Relaxed structures: P4/nmm Ta2Se(001) on P4/mmm Ba2Nb5O9(001)

8 cells of Ta2Se(001) on 5 of Ba2Nb5O9(001), with [1-10] along [120]; the film is strained by −2.1% and −2.1% in the plane and +2.4% along its normal. The learned potential PET-MAD placed the film on the substrate, for up to three pairs of terminations. DFT then relaxed up to 6 Å on each side of the interface, with the rest of the substrate held and the rest of the film rigid, and the same atoms of each slab alone.

The interface (10 Ba, 25 Nb, 45 O, 32 Se and 64 Ta atoms), relaxed in r2SCAN+rVV10:
176
Lattice="4.1681 8.3361 0 -8.3361 4.1681 0 0 0 44.8" pbc="T T F"
O -4.167 2.089 7.005
O 0.001 2.089 7.005
O -6.254 4.17 7.003
O -2.086 4.17 7.003
O 2.082 4.17 7.003
O -4.167 6.257 7.005
O 0.001 6.257 7.005
O -2.086 8.338 7.003
O 2.082 8.338 7.003
O -4.167 10.425 7.005
Nb -2.077 2.091 7.12
Nb -6.245 6.259 7.12
Nb -2.078 6.259 7.12
Nb 2.091 6.259 7.12
Nb -2.078 10.427 7.12
Nb -4.167 2.083 9.06
Nb 0.001 2.083 9.06
Nb -6.249 4.161 9.061
Nb -2.081 4.161 9.061
Nb -4.167 6.251 9.06
Nb 0.001 6.251 9.06
Nb -6.249 8.329 9.061
Nb -2.081 8.329 9.061
Nb 2.087 8.329 9.061
Nb -4.167 10.419 9.06
O -8.334 4.167 9.167
O -4.166 4.167 9.167
O 0.002 4.167 9.167
O -4.166 8.335 9.167
O 0.002 8.335 9.167
Nb -2.082 2.085 11.119
Nb -6.25 6.253 11.119
Nb -2.082 6.253 11.119
Nb 2.086 6.253 11.119
Nb -2.082 10.421 11.119
O -4.168 2.084 11.231
O 0 2.084 11.231
O -6.252 4.168 11.231
O -2.084 4.168 11.231
O 2.084 4.168 11.231
O -4.168 6.252 11.231
O 0 6.252 11.231
O -2.084 8.336 11.231
O 2.084 8.336 11.231
O -4.168 10.42 11.231
O -2.086 2.085 13.244
Ba -4.169 4.166 13.162
Ba 0.002 4.168 13.166
O -6.249 6.251 13.242
O -2.081 6.258 13.243
O 2.089 6.254 13.242
Ba -4.164 8.338 13.156
Ba 0 8.337 13.161
O -2.084 10.422 13.243
Ba -4.164 12.5 13.158
Nb -2.081 2.086 15.248
O -0.002 2.087 15.235
O -6.248 4.168 15.224
O -2.08 4.172 15.232
O 2.082 4.164 15.227
O -4.163 6.249 15.243
Nb -2.081 6.247 15.248
O 0.008 6.248 15.227
Nb -6.251 6.251 15.246
Nb 2.083 6.253 15.247
O -2.082 8.339 15.232
O 2.087 8.336 15.243
O -4.165 10.42 15.226
O -0.002 10.419 15.229
Nb -2.077 10.416 15.252
O -2.112 2.105 17.145
O -6.263 6.237 17.145
O 2.098 6.224 17.147
O -2.043 6.272 17.146
Ba -8.3 4.192 17.215
Ba -4.203 8.338 17.197
Ba 0.003 8.303 17.248
O -2.091 10.439 17.153
Ba -4.147 4.145 17.26
Ba -0.003 4.179 17.302
Se -1.361 2.266 20.241
Se -2.414 5.384 20.237
Se 0.707 6.437 20.233
Se -6.57 7.48 20.241
Se -5.558 4.358 20.273
Se -3.433 8.518 20.323
Se -0.323 9.583 20.281
Se -4.507 11.628 20.312
Ta -3.435 3.314 21.526
Ta -0.334 4.351 21.522
Ta -7.626 5.413 21.528
Ta -4.496 6.426 21.517
Ta -1.36 7.458 21.534
Ta 1.754 8.525 21.516
Ta -5.558 9.556 21.545
Ta -2.405 10.607 21.577
Ta -1.368 2.267 23.153
Ta -5.535 4.352 23.156
Ta -2.412 5.393 23.153
Ta 0.715 6.436 23.152
Ta -6.579 7.478 23.152
Ta -3.455 8.517 23.164
Ta -0.326 9.559 23.158
Ta -4.496 11.647 23.162
Ta -3.453 3.309 24.705
Ta -0.327 4.351 24.705
Ta -7.621 5.393 24.705
Ta -4.495 6.435 24.705
Ta -1.369 7.477 24.705
Ta 1.757 8.519 24.705
Ta -5.537 9.561 24.705
Ta -2.411 10.603 24.705
Ta -1.369 2.268 26.367
Ta -5.537 4.352 26.367
Ta -2.411 5.394 26.367
Ta 0.715 6.436 26.367
Ta -6.579 7.478 26.367
Ta -3.453 8.52 26.367
Ta -0.327 9.562 26.367
Ta -4.495 11.646 26.367
Se -3.453 3.309 27.629
Se -0.327 4.351 27.629
Se -7.621 5.393 27.629
Se -4.495 6.435 27.629
Se -1.369 7.477 27.629
Se 1.757 8.519 27.629
Se -5.537 9.561 27.629
Se -2.411 10.603 27.629
Se -1.369 2.267 30.455
Se -5.537 4.351 30.455
Se -2.412 5.393 30.455
Se 0.715 6.435 30.455
Se -6.58 7.477 30.455
Se -3.453 8.519 30.455
Se -0.327 9.561 30.455
Se -4.495 11.645 30.455
Ta -3.453 3.309 31.715
Ta -0.327 4.351 31.715
Ta -7.621 5.393 31.715
Ta -4.495 6.435 31.715
Ta -1.369 7.477 31.715
Ta 1.757 8.519 31.715
Ta -5.537 9.561 31.715
Ta -2.411 10.603 31.715
Ta -1.369 2.267 33.377
Ta -5.537 4.351 33.377
Ta -2.411 5.393 33.377
Ta 0.715 6.434 33.377
Ta -6.579 7.476 33.377
Ta -3.453 8.519 33.377
Ta -0.327 9.561 33.377
Ta -4.495 11.645 33.377
Ta -3.452 3.309 34.921
Ta -0.326 4.351 34.921
Ta -7.62 5.394 34.921
Ta -4.494 6.436 34.921
Ta -1.368 7.478 34.921
Ta 1.758 8.52 34.921
Ta -5.536 9.562 34.921
Ta -2.41 10.604 34.921
Ta -1.37 2.265 36.557
Ta -5.539 4.349 36.557
Ta -2.413 5.391 36.557
Ta 0.713 6.433 36.557
Ta -6.581 7.475 36.557
Ta -3.455 8.517 36.557
Ta -0.328 9.559 36.557
Ta -4.497 11.643 36.557
Se -3.455 3.311 37.807
Se -0.329 4.353 37.807
Se -7.623 5.395 37.807
Se -4.497 6.437 37.807
Se -1.371 7.479 37.807
Se 1.755 8.521 37.807
Se -5.539 9.563 37.807
Se -2.413 10.605 37.807

The strained slab of P4/nmm Ta2Se(001) alone (32 Se and 64 Ta atoms), relaxed in r2SCAN+rVV10:
96
Lattice="4.1681 8.3361 0 -8.3361 4.1681 0 0 0 30.72" pbc="T T F"
Se -1.363 2.261 6.591
Se -5.531 4.345 6.591
Se -2.405 5.387 6.591
Se 0.721 6.43 6.591
Se -6.573 7.471 6.591
Se -3.447 8.514 6.591
Se -0.321 9.555 6.59
Se -4.489 11.639 6.591
Ta -3.447 3.304 7.849
Ta -0.321 4.346 7.85
Ta -7.616 5.388 7.85
Ta -4.489 6.43 7.85
Ta -1.363 7.472 7.85
Ta 1.763 8.514 7.849
Ta -5.532 9.556 7.85
Ta -2.405 10.598 7.85
Ta -1.363 2.261 9.48
Ta -5.531 4.346 9.479
Ta -2.404 5.387 9.479
Ta 0.721 6.43 9.48
Ta -6.573 7.471 9.48
Ta -3.447 8.514 9.479
Ta -0.32 9.555 9.48
Ta -4.489 11.64 9.48
Ta -3.446 3.303 11.026
Ta -0.32 4.345 11.026
Ta -7.614 5.387 11.026
Ta -4.488 6.429 11.026
Ta -1.362 7.471 11.026
Ta 1.764 8.513 11.026
Ta -5.53 9.555 11.026
Ta -2.404 10.597 11.026
Ta -1.362 2.262 12.689
Ta -5.53 4.346 12.689
Ta -2.404 5.388 12.689
Ta 0.722 6.43 12.689
Ta -6.572 7.472 12.689
Ta -3.446 8.514 12.689
Ta -0.32 9.556 12.689
Ta -4.488 11.64 12.689
Se -3.446 3.303 13.95
Se -0.32 4.345 13.95
Se -7.615 5.387 13.95
Se -4.489 6.429 13.95
Se -1.363 7.471 13.95
Se 1.763 8.513 13.95
Se -5.531 9.555 13.95
Se -2.404 10.597 13.95
Se -1.363 2.261 16.776
Se -5.531 4.345 16.776
Se -2.405 5.387 16.776
Se 0.721 6.429 16.776
Se -6.573 7.471 16.776
Se -3.447 8.513 16.776
Se -0.321 9.555 16.776
Se -4.489 11.639 16.776
Ta -3.446 3.303 18.036
Ta -0.32 4.345 18.036
Ta -7.614 5.387 18.036
Ta -4.488 6.429 18.036
Ta -1.362 7.471 18.036
Ta 1.764 8.513 18.036
Ta -5.53 9.555 18.036
Ta -2.404 10.597 18.036
Ta -1.362 2.261 19.698
Ta -5.53 4.345 19.698
Ta -2.404 5.387 19.698
Ta 0.722 6.429 19.698
Ta -6.572 7.471 19.698
Ta -3.446 8.513 19.698
Ta -0.32 9.555 19.698
Ta -4.488 11.639 19.698
Ta -3.445 3.304 21.242
Ta -0.319 4.346 21.242
Ta -7.613 5.388 21.242
Ta -4.487 6.43 21.242
Ta -1.361 7.472 21.242
Ta 1.765 8.514 21.242
Ta -5.529 9.556 21.242
Ta -2.403 10.598 21.242
Ta -1.364 2.26 22.878
Ta -5.532 4.343 22.878
Ta -2.406 5.386 22.878
Ta 0.72 6.428 22.878
Ta -6.574 7.47 22.878
Ta -3.448 8.511 22.878
Ta -0.322 9.554 22.878
Ta -4.49 11.638 22.878
Se -3.448 3.305 24.128
Se -0.322 4.347 24.128
Se -7.616 5.389 24.128
Se -4.49 6.431 24.128
Se -1.364 7.473 24.128
Se 1.762 8.515 24.128
Se -5.532 9.557 24.128
Se -2.406 10.599 24.128

The interface (10 Ba, 25 Nb, 45 O, 32 Se and 64 Ta atoms), relaxed in r2SCAN+rVV10:
176
Lattice="4.1681 8.3361 0 -8.3361 4.1681 0 0 0 44.8" pbc="T T F"
O -2.09 2.077 7.164
O -6.258 6.245 7.164
O -2.09 6.245 7.164
O 2.078 6.245 7.164
O -2.09 10.414 7.164
Ba -8.329 4.166 7.296
Ba -4.161 4.166 7.296
Ba 0.007 4.166 7.296
Ba -4.161 8.334 7.296
Ba 0.007 8.334 7.296
Nb -2.084 2.082 9.142
O -0.001 2.082 9.125
O -6.25 4.165 9.125
O -2.082 4.165 9.125
Nb -6.252 6.25 9.142
O -4.169 6.25 9.125
Nb -2.084 6.25 9.142
O -0.001 6.25 9.125
Nb 2.084 6.25 9.142
O -6.25 8.332 9.125
O -2.082 8.332 9.125
O 2.086 8.332 9.125
O -4.169 10.418 9.125
Nb -2.084 10.418 9.142
O -0.001 10.418 9.125
O -2.086 2.081 11.116
O -6.254 6.249 11.116
O -2.086 6.249 11.116
O 2.082 6.249 11.116
O -2.086 10.417 11.116
Ba -8.335 4.167 11.265
Ba -4.167 4.167 11.265
Ba 0.001 4.167 11.265
Ba -4.167 8.335 11.265
Ba 0.001 8.335 11.265
O -0.001 2.084 13.128
O -6.249 4.167 13.132
O -2.086 4.166 13.145
O -0.001 6.249 13.129
O -4.169 6.25 13.143
O -6.251 8.335 13.146
O -2.088 8.334 13.132
O 2.083 8.334 13.129
O -4.169 10.417 13.14
O -0.001 10.419 13.142
Nb -2.085 2.086 13.259
Nb -2.087 6.25 13.259
Nb 2.083 6.247 13.259
Nb -6.25 6.252 13.259
Nb -2.084 10.418 13.258
O -4.168 4.167 15.217
O 0 4.167 15.214
O -4.169 8.334 15.217
O 0 8.336 15.205
O 4.167 8.333 15.203
Nb 0.003 2.083 15.278
Nb -6.253 4.167 15.286
Nb -2.086 4.171 15.3
Nb -0.006 6.249 15.28
Nb -4.168 6.25 15.301
Nb -6.251 8.33 15.301
Nb -2.083 8.333 15.287
Nb 2.083 8.335 15.272
Nb -4.163 10.418 15.292
Nb -0.006 10.419 15.296
Nb -2.101 2.065 17.292
O -0.017 2.057 17.302
O -6.242 4.18 17.31
O -2.07 4.156 17.344
O 2.072 4.176 17.347
O -4.169 6.248 17.333
Nb -2.077 6.24 17.3
Nb -6.26 6.262 17.3
O 0.015 6.279 17.305
Nb 2.103 6.265 17.292
O -2.099 8.325 17.31
O 2.084 8.332 17.308
O -4.155 10.418 17.334
Nb -2.085 10.423 17.3
O -0.014 10.419 17.34
Se -2.551 1.528 20.073
Se 0.584 2.541 20.127
Se -6.747 3.572 20.139
Se -3.615 4.64 20.106
Se -0.525 5.684 20.128
Se 2.607 6.703 20.075
Se -4.663 7.756 20.108
Se -1.531 8.815 20.147
Ta -5.687 5.664 21.344
Ta -2.591 6.726 21.34
Ta -0.494 0.454 21.369
Ta -4.633 2.558 21.387
Ta -1.527 3.597 21.382
Ta 1.585 4.629 21.388
Ta 0.552 7.773 21.372
Ta -3.646 9.835 21.385
Ta -2.57 1.507 23.015
Ta 0.553 2.543 23.013
Ta -6.744 3.587 23.014
Ta -3.613 4.633 23.007
Ta -0.493 5.681 23.013
Ta 2.629 6.718 23.015
Ta -4.664 7.758 23.008
Ta -1.535 8.805 23.015
Ta -0.492 0.465 24.556
Ta -4.66 2.549 24.556
Ta -1.534 3.591 24.556
Ta 1.593 4.633 24.556
Ta -5.702 5.675 24.556
Ta -2.576 6.717 24.556
Ta 0.55 7.759 24.556
Ta -3.618 9.843 24.556
Ta -2.576 1.508 26.218
Ta 0.55 2.55 26.218
Ta -6.744 3.592 26.218
Ta -3.618 4.634 26.218
Ta -0.492 5.676 26.218
Ta 2.634 6.718 26.218
Ta -4.66 7.76 26.218
Ta -1.534 8.802 26.218
Se -0.492 0.465 27.479
Se -4.66 2.549 27.479
Se -1.534 3.591 27.479
Se 1.592 4.633 27.479
Se -5.702 5.675 27.479
Se -2.576 6.717 27.479
Se 0.55 7.759 27.479
Se -3.618 9.843 27.479
Se -2.576 1.507 30.306
Se 0.55 2.549 30.306
Se -6.744 3.591 30.306
Se -3.618 4.633 30.306
Se -0.492 5.675 30.306
Se 2.634 6.717 30.306
Se -4.66 7.759 30.306
Se -1.534 8.801 30.306
Ta -0.492 0.465 31.565
Ta -4.66 2.549 31.565
Ta -1.534 3.591 31.565
Ta 1.593 4.633 31.565
Ta -5.702 5.675 31.565
Ta -2.576 6.717 31.565
Ta 0.55 7.759 31.565
Ta -3.618 9.843 31.565
Ta -2.575 1.506 33.228
Ta 0.551 2.548 33.228
Ta -6.743 3.59 33.228
Ta -3.617 4.632 33.228
Ta -0.491 5.675 33.228
Ta 2.635 6.717 33.228
Ta -4.659 7.758 33.228
Ta -1.533 8.8 33.228
Ta -0.49 0.465 34.771
Ta -4.658 2.549 34.771
Ta -1.532 3.591 34.771
Ta 1.594 4.633 34.771
Ta -5.7 5.675 34.771
Ta -2.574 6.717 34.771
Ta 0.552 7.759 34.771
Ta -3.616 9.843 34.771
Ta -2.577 1.505 36.408
Ta 0.549 2.547 36.408
Ta -6.745 3.589 36.408
Ta -3.619 4.631 36.408
Ta -0.493 5.673 36.408
Ta 2.633 6.715 36.408
Ta -4.661 7.757 36.408
Ta -1.535 8.799 36.408
Se -0.493 0.467 37.658
Se -4.662 2.55 37.658
Se -1.535 3.592 37.658
Se 1.59 4.635 37.658
Se -5.704 5.677 37.658
Se -2.578 6.719 37.658
Se 0.548 7.761 37.658
Se -3.62 9.845 37.658
